Relaxed structures from a DFT study of MeSH adsorbed on amorphous SiO2 with 4.1 OH per nm²

They can include metastable forms and reference structures, such as a clean host or a free molecule. Learned potentials proposed many of the starting structures, and made any amorphous part.

A slab (CH16O60SSi29), relaxed in r2SCAN+rVV10 with the first 34 atoms held:
107
Lattice="12.0481 0 0 -0.1842 12.0409 0 0 0 32" pbc="T T F"
H 6.495 8.504 5
H 1.397 2.37 5.221
H 5.891 4.253 5.189
H 11.44 11.547 5.236
O 0.269 11.591 5.618
O 0.771 2.226 5.933
O 8.161 3.645 6.092
H 10.633 4.226 6.212
Si 6.606 3.958 6.436
Si 6.571 8.685 6.449
Si 0.771 0.764 6.654
O 7.192 10.182 6.744
H 2.94 4.14 6.884
Si 9.444 3.98 7.027
O 5.941 2.668 7.147
O 7.549 7.546 7.092
O 5.076 8.57 7.086
O 2.237 0.405 7.21
O 6.488 5.182 7.481
O 9.145 0.083 7.704
O 11.695 0.874 7.784
O 9.067 5.368 7.81
O 3.884 10.753 7.875
O 9.703 2.679 7.951
Si 7.654 6.183 7.968
Si 7.948 10.878 8
Si 3.326 0.06 8.346
Si 10.2 1.178 8.301
Si 4.285 9.267 8.312
O 8.806 9.659 8.647
O 2.967 8.441 8.835
O 6.863 11.426 9.101
O 5.329 9.28 9.562
O 2.308 11.819 9.685
Si 3.015 4.293 8.327
O 3.008 5.888 8.46
O 4.471 1.165 8.662
Si 5.367 2.515 8.668
O 4.38 3.743 8.991
O 1.801 3.58 9.138
O 7.322 6.421 9.535
Si 2.85 7.019 9.57
O 6.536 2.63 9.798
O 10.355 1.095 9.904
Si 9.197 9.474 10.216
O 1.403 6.786 10.27
O 10.681 10.003 10.5
O 11.732 3.269 10.569
O 4.134 7.025 10.574
Si 1.3 3.309 10.653
O 9.002 7.96 10.714
Si 7.106 11.487 10.706
O 9.046 3.172 10.799
Si 10.453 2.35 10.932
Si 4.961 8.399 10.909
O 7.96 0.862 11.026
Si 7.604 2.434 11.008
Si 7.658 7.08 10.967
Si 2.012 0.277 11.142
O 8.179 10.36 11.103
O 1.952 1.917 11.223
O 0.339 11.781 11.386
O 6.405 7.992 11.492
O 1.71 4.572 11.624
Si 1.181 6.121 11.738
O 5.865 11.315 11.729
O 3.958 9.257 11.837
Si 11.419 10.574 11.819
O 7.947 6.041 12.162
O 11.724 6.124 12.348
O 2.772 11.633 12.274
O 10.739 1.812 12.424
O 0.22 9.31 12.364
O 7.091 2.759 12.505
O 1.97 7.174 12.705
O 10.364 11.227 12.884
Si 3.369 10.271 12.952
Si 1.168 8.449 13.365
Si 5.949 11.273 13.383
Si 10.269 0.691 13.501
H 0.951 2.744 13.499
H 8.026 10.447 13.581
H 3.333 3.941 13.711
Si 8.261 6.425 13.726
O 8.703 0.943 13.774
Si 11.214 6.578 13.85
O 9.721 7.158 13.755
O 6.186 0.733 13.94
Si 7.345 1.857 13.864
H 3.544 2.173 13.896
O 2.275 9.501 13.874
O 7.127 10.266 13.878
O 4.571 10.66 13.936
H 7.042 8.288 14.162
C 3.17 3.084 14.358
O 7.127 7.348 14.379
O 0.162 7.743 14.422
O 8.392 5.057 14.597
S 1.405 2.908 14.752
O 11.151 5.294 14.842
O 11.025 0.87 14.907
H 11.927 4.715 14.941
H 9.298 4.892 14.912
H 11.979 1.001 14.967
H 7.544 3.691 15.066
O 7.238 2.767 15.166
H 3.68 3.236 15.306

A slab (CH16O60SSi29), relaxed in r2SCAN+rVV10 with the first 34 atoms held:
107
Lattice="12.0481 0 0 -0.1842 12.0409 0 0 0 32" pbc="T T F"
H 6.495 8.504 5
H 1.397 2.37 5.221
H 5.891 4.253 5.189
H 11.44 11.547 5.236
O 0.269 11.591 5.618
O 0.771 2.226 5.933
O 8.161 3.645 6.092
H 10.633 4.226 6.212
Si 6.606 3.958 6.436
Si 6.571 8.685 6.449
Si 0.771 0.764 6.654
O 7.192 10.182 6.744
H 2.94 4.14 6.884
Si 9.444 3.98 7.027
O 5.941 2.668 7.147
O 7.549 7.546 7.092
O 5.076 8.57 7.086
O 2.237 0.405 7.21
O 6.488 5.182 7.481
O 9.145 0.083 7.704
O 11.695 0.874 7.784
O 9.067 5.368 7.81
O 3.884 10.753 7.875
O 9.703 2.679 7.951
Si 7.654 6.183 7.968
Si 7.948 10.878 8
Si 3.326 0.06 8.346
Si 10.2 1.178 8.301
Si 4.285 9.267 8.312
O 8.806 9.659 8.647
O 2.967 8.441 8.835
O 6.863 11.426 9.101
O 5.329 9.28 9.562
O 2.308 11.819 9.685
Si 3.017 4.29 8.329
O 3.011 5.886 8.459
O 4.471 1.164 8.66
Si 5.368 2.513 8.668
O 4.387 3.745 8.99
O 1.81 3.577 9.151
O 7.318 6.418 9.535
Si 2.851 7.019 9.568
O 6.534 2.617 9.804
O 10.348 1.091 9.902
Si 9.197 9.468 10.214
O 1.403 6.787 10.264
O 10.684 9.989 10.498
O 11.729 3.267 10.553
O 4.134 7.025 10.574
Si 1.296 3.305 10.664
O 8.998 7.956 10.713
Si 7.106 11.486 10.706
O 9.043 3.173 10.786
Si 10.451 2.353 10.922
Si 4.96 8.399 10.91
O 7.96 0.857 11.049
Si 7.607 2.431 11.011
Si 7.654 7.078 10.966
Si 2.009 0.273 11.143
O 8.179 10.357 11.102
O 1.946 1.913 11.234
O 0.332 11.779 11.371
O 6.405 7.993 11.492
O 1.694 4.574 11.631
Si 1.168 6.124 11.73
O 5.861 11.313 11.723
O 3.963 9.254 11.845
Si 11.422 10.57 11.811
O 7.938 6.039 12.163
O 11.704 6.147 12.321
O 2.761 11.617 12.272
O 10.729 1.816 12.412
O 0.226 9.314 12.368
O 7.11 2.766 12.514
O 1.961 7.165 12.706
O 10.353 11.225 12.864
Si 3.366 10.267 12.959
Si 1.166 8.443 13.369
Si 5.951 11.27 13.376
Si 10.291 0.684 13.483
H 8.014 10.391 13.49
Si 8.248 6.434 13.725
O 9.704 7.173 13.749
O 8.749 0.993 13.837
H 1.454 2.533 13.825
Si 11.195 6.58 13.829
O 6.222 0.726 13.938
Si 7.361 1.868 13.873
H 3.1 4.612 13.865
O 2.283 9.483 13.882
O 7.133 10.26 13.86
O 4.572 10.669 13.937
H 7.021 8.291 14.155
O 7.108 7.352 14.376
O 0.15 7.734 14.416
O 8.384 5.073 14.608
O 11.236 0.753 14.791
H 3.9 3.289 14.766
C 3.093 4.019 14.776
H 11.896 4.658 14.824
O 11.13 5.275 14.792
H 9.304 4.905 14.883
S 1.5 3.177 15.002
H 7.53 3.709 15.069
O 7.237 2.78 15.175
H 10.999 1.326 15.522
H 3.218 4.674 15.636

A slab (CH16O60SSi29), relaxed in r2SCAN+rVV10 with the first 34 atoms held:
107
Lattice="12.0481 0 0 -0.1842 12.0409 0 0 0 32" pbc="T T F"
H 6.495 8.504 5
H 1.397 2.37 5.221
H 5.891 4.253 5.189
H 11.44 11.547 5.236
O 0.269 11.591 5.618
O 0.771 2.226 5.933
O 8.161 3.645 6.092
H 10.633 4.226 6.212
Si 6.606 3.958 6.436
Si 6.571 8.685 6.449
Si 0.771 0.764 6.654
O 7.192 10.182 6.744
H 2.94 4.14 6.884
Si 9.444 3.98 7.027
O 5.941 2.668 7.147
O 7.549 7.546 7.092
O 5.076 8.57 7.086
O 2.237 0.405 7.21
O 6.488 5.182 7.481
O 9.145 0.083 7.704
O 11.695 0.874 7.784
O 9.067 5.368 7.81
O 3.884 10.753 7.875
O 9.703 2.679 7.951
Si 7.654 6.183 7.968
Si 7.948 10.878 8
Si 3.326 0.06 8.346
Si 10.2 1.178 8.301
Si 4.285 9.267 8.312
O 8.806 9.659 8.647
O 2.967 8.441 8.835
O 6.863 11.426 9.101
O 5.329 9.28 9.562
O 2.308 11.819 9.685
Si 3.018 4.291 8.329
O 3.009 5.887 8.46
O 4.47 1.165 8.66
Si 5.368 2.514 8.669
O 4.388 3.747 8.989
O 1.812 3.577 9.149
O 7.32 6.418 9.535
Si 2.85 7.019 9.569
O 6.531 2.619 9.807
O 10.351 1.096 9.902
Si 9.194 9.469 10.215
O 1.403 6.789 10.268
O 11.729 3.279 10.543
O 10.68 9.994 10.503
O 4.133 7.026 10.574
Si 1.296 3.307 10.662
O 8.999 7.957 10.714
Si 7.106 11.489 10.705
O 9.041 3.179 10.779
Si 10.452 2.365 10.913
Si 4.961 8.398 10.91
O 7.967 0.859 11.038
Si 7.608 2.431 11.01
Si 7.656 7.076 10.967
Si 2.007 0.275 11.142
O 8.175 10.357 11.104
O 1.941 1.913 11.23
O 0.331 11.779 11.375
O 6.405 7.99 11.493
O 1.696 4.574 11.629
Si 1.171 6.123 11.733
O 5.862 11.321 11.724
O 3.965 9.255 11.845
Si 11.421 10.57 11.817
O 7.944 6.038 12.163
O 11.71 6.145 12.331
O 2.761 11.619 12.271
O 10.735 1.829 12.402
O 0.224 9.313 12.37
O 7.12 2.756 12.517
O 1.965 7.167 12.707
O 10.357 11.223 12.88
Si 3.368 10.27 12.957
Si 1.169 8.443 13.368
Si 5.952 11.271 13.377
Si 10.301 0.703 13.47
H 8.003 10.378 13.454
Si 8.258 6.424 13.727
O 8.749 0.958 13.817
H 3.145 4.504 13.765
Si 11.202 6.578 13.84
O 9.711 7.171 13.752
O 6.225 0.723 13.948
Si 7.374 1.855 13.875
O 2.281 9.488 13.881
O 7.133 10.255 13.852
O 4.571 10.671 13.937
H 1.395 2.499 13.954
H 7.019 8.274 14.153
O 7.116 7.338 14.383
O 0.154 7.741 14.421
O 8.4 5.06 14.603
O 11.271 0.952 14.741
H 3.926 3.19 14.693
C 3.158 3.961 14.706
O 11.137 5.283 14.811
H 11.905 4.67 14.868
H 9.319 4.892 14.883
S 1.538 3.224 15.073
H 7.561 3.691 15.075
O 7.261 2.765 15.178
H 11.191 0.411 15.527
H 3.367 4.652 15.519
